Relaxed surfaces of CuCo2In7 (I4/mmm)

Miller indices refer to the conventional cell with roughly a = 9.1 Å, c = 9.1 Å. A slab's termination, or an adsorbate's site, needn't be the most stable one. Unless it was free, the lattice is the bulk crystal's, which may come from another functional.

A (101) slab (16 Co, 8 Cu and 56 In atoms), relaxed in RPBE:
80
Lattice="9.3921 0 0 0 13.4756 0 0 0 27.8101" pbc="T T F"
In 2.278 3.776 7.408
In 2.417 10.514 7.408
In 1.76 0.369 8.182
In 2.936 7.106 8.182
Cu 4.523 4.84 8.338
Cu 0.173 11.578 8.338
Co 0.229 2.573 8.42
Co 4.467 9.31 8.42
In 8.007 0.414 8.472
In 6.081 7.152 8.473
In 4.848 2.201 8.812
In 9.24 8.939 8.813
In 9.205 5.163 8.927
In 4.883 11.9 8.926
Co 3.575 0.381 10.434
Co 5.996 0.393 10.389
Co 1.121 7.119 10.435
Co 8.092 7.131 10.389
In 7.89 2.582 10.499
In 6.198 9.32 10.5
In 1.681 2.369 10.584
In 6.147 4.923 10.59
In 3.015 9.107 10.584
In 7.941 11.661 10.59
In 3.002 5.086 10.714
In 1.693 11.825 10.714
In 4.705 2.159 12.199
In 9.341 5.532 12.215
In 9.383 8.897 12.199
In 4.747 12.27 12.215
In 7.899 0.372 12.589
In 6.188 7.11 12.589
In 1.55 0.378 12.873
Cu 0.004 2.847 12.933
In 3.146 7.115 12.872
Cu 4.692 9.585 12.933
Co 4.668 4.804 12.951
Co 0.028 11.543 12.95
In 2.399 3.821 13.909
In 6.993 3.875 13.901
In 2.296 10.559 13.909
In 7.096 10.613 13.901
In 6.246 0.581 14.938
Co 4.724 2.892 14.859
Cu 9.388 4.849 14.877
In 7.842 7.319 14.937
Co 9.364 9.629 14.86
Cu 4.7 11.587 14.877
In 3.204 0.586 15.221
In 1.493 7.324 15.221
In 0.051 2.164 15.595
In 4.687 5.538 15.611
In 4.646 8.902 15.595
In 0.009 12.275 15.611
In 6.39 2.61 17.096
In 7.699 9.347 17.096
In 3.245 2.774 17.22
In 7.711 5.328 17.226
In 1.451 9.511 17.221
In 6.378 12.065 17.226
In 1.502 5.114 17.311
In 3.194 11.852 17.31
Co 1.301 0.566 17.421
Co 8.271 0.577 17.375
Co 3.396 7.304 17.421
Co 5.817 7.315 17.376
In 0.188 2.533 18.884
In 4.509 9.272 18.884
In 4.544 5.495 18.998
In 0.152 12.233 18.997
In 3.311 0.545 19.337
In 1.385 7.282 19.338
Co 9.163 5.124 19.39
Co 4.925 11.862 19.39
Cu 4.869 2.857 19.472
Cu 9.219 9.594 19.472
In 6.456 0.59 19.628
In 7.632 7.327 19.628
In 7.114 3.92 20.402
In 6.975 10.658 20.402

A (101) slab with H added as an adsorbate (16 Co, 8 Cu, 1 H and 56 In atoms, net moment 0.6 μB), relaxed in RPBE with the first 42 atoms held:
81
Lattice="9.3921 0 0 0 13.4756 0 0 0 27.8101" pbc="T T F"
In 2.278 3.776 6.158
In 2.417 10.514 6.158
In 1.76 0.369 6.932
In 2.936 7.106 6.932
Cu 4.523 4.84 7.088
Cu 0.173 11.578 7.088
In 8.007 0.414 7.222
Co 0.229 2.573 7.17
In 6.081 7.152 7.223
Co 4.467 9.31 7.17
In 4.848 2.201 7.562
In 9.24 8.939 7.563
In 9.205 5.163 7.677
In 4.883 11.9 7.676
Co 5.996 0.393 9.139
Co 8.092 7.131 9.139
Co 3.575 0.381 9.184
In 7.89 2.582 9.249
Co 1.121 7.119 9.185
In 6.198 9.32 9.25
In 1.681 2.369 9.334
In 6.147 4.923 9.34
In 3.015 9.107 9.334
In 7.941 11.661 9.34
In 3.002 5.086 9.464
In 1.693 11.825 9.464
In 4.705 2.159 10.949
In 9.383 8.897 10.949
In 9.341 5.532 10.965
In 4.747 12.27 10.965
In 7.899 0.372 11.339
In 6.188 7.11 11.339
In 1.55 0.378 11.623
In 3.146 7.115 11.622
Cu 0.004 2.847 11.683
Co 4.668 4.804 11.701
Cu 4.692 9.585 11.683
Co 0.028 11.543 11.7
In 2.399 3.821 12.659
In 6.993 3.875 12.651
In 2.296 10.559 12.659
In 7.096 10.613 12.651
Co 4.718 2.889 13.601
Cu 9.384 4.844 13.617
Co 9.36 9.627 13.619
Cu 4.694 11.592 13.63
In 6.232 0.572 13.675
In 7.81 7.307 13.725
In 1.474 7.333 13.947
In 3.193 0.595 13.975
In 0.053 2.16 14.347
In 4.633 8.905 14.341
In 4.692 5.539 14.356
In 0.012 12.277 14.365
In 6.397 2.614 15.821
In 7.704 9.367 15.853
In 3.261 2.783 15.975
In 1.512 5.124 16.019
In 7.742 5.295 16.004
In 1.474 9.495 15.971
In 6.388 12.067 15.98
Co 5.823 7.321 16.1
In 3.202 11.859 16.068
Co 1.313 0.58 16.202
Co 8.295 0.583 16.155
Co 3.392 7.306 16.183
In 0.234 2.577 17.648
In 4.532 9.273 17.626
In 4.578 5.5 17.721
In 0.173 12.21 17.747
In 3.333 0.559 18.102
In 1.419 7.226 18.12
Co 4.943 11.865 18.15
Cu 4.923 2.875 18.221
Co 9.278 5.119 18.211
Cu 9.237 9.566 18.223
In 7.651 7.31 18.327
In 6.476 0.602 18.358
In 7.175 3.969 19.15
H 1.136 5.074 19.1
In 6.998 10.655 19.163

A (101) slab with CO added as an adsorbate (1 C, 16 Co, 8 Cu, 56 In and 1 O atoms, net moment 0.8 μB), relaxed in RPBE with the first 42 atoms held:
82
Lattice="9.3921 0 0 0 13.4756 0 0 0 27.8101" pbc="T T F"
In 2.278 3.776 6.158
In 2.417 10.514 6.158
In 1.76 0.369 6.932
In 2.936 7.106 6.932
Cu 4.523 4.84 7.088
Cu 0.173 11.578 7.088
In 8.007 0.414 7.222
Co 0.229 2.573 7.17
In 6.081 7.152 7.223
Co 4.467 9.31 7.17
In 4.848 2.201 7.562
In 9.24 8.939 7.563
In 9.205 5.163 7.677
In 4.883 11.9 7.676
Co 5.996 0.393 9.139
Co 8.092 7.131 9.139
Co 3.575 0.381 9.184
In 7.89 2.582 9.249
Co 1.121 7.119 9.185
In 6.198 9.32 9.25
In 1.681 2.369 9.334
In 6.147 4.923 9.34
In 3.015 9.107 9.334
In 7.941 11.661 9.34
In 3.002 5.086 9.464
In 1.693 11.825 9.464
In 4.705 2.159 10.949
In 9.383 8.897 10.949
In 9.341 5.532 10.965
In 4.747 12.27 10.965
In 7.899 0.372 11.339
In 6.188 7.11 11.339
In 1.55 0.378 11.623
In 3.146 7.115 11.622
Cu 0.004 2.847 11.683
Co 4.668 4.804 11.701
Cu 4.692 9.585 11.683
Co 0.028 11.543 11.7
In 2.399 3.821 12.659
In 6.993 3.875 12.651
In 2.296 10.559 12.659
In 7.096 10.613 12.651
Co 4.729 2.883 13.611
Cu 9.386 4.856 13.626
Co 9.366 9.642 13.585
Cu 4.704 11.582 13.643
In 6.274 0.542 13.738
In 7.83 7.336 13.7
In 3.219 0.574 13.969
In 1.481 7.328 13.955
In 0.054 2.163 14.336
In 4.688 5.541 14.348
In 4.635 8.891 14.328
In 0.004 12.276 14.363
In 7.677 9.42 15.808
In 6.371 2.603 15.853
In 3.214 2.799 15.93
In 7.691 5.315 15.966
In 1.422 9.497 15.965
Co 8.246 0.584 16.102
In 1.476 5.139 16.064
Co 5.801 7.319 16.129
In 3.148 11.831 16.065
In 6.289 12.055 16.099
Co 1.297 0.568 16.174
Co 3.379 7.309 16.182
In 0.159 2.541 17.615
In 4.491 9.287 17.603
In 4.534 5.472 17.719
In 0.095 12.253 17.718
In 3.316 0.562 18.021
Co 9.132 5.134 18.142
In 1.375 7.291 18.114
Cu 4.858 2.846 18.212
Cu 9.187 9.61 18.209
In 7.614 7.349 18.317
In 6.444 0.592 18.424
Co 4.74 11.808 18.39
In 6.957 10.692 19.135
In 7.094 3.916 19.17
C 3.832 11.603 19.867
O 3.232 11.444 20.863
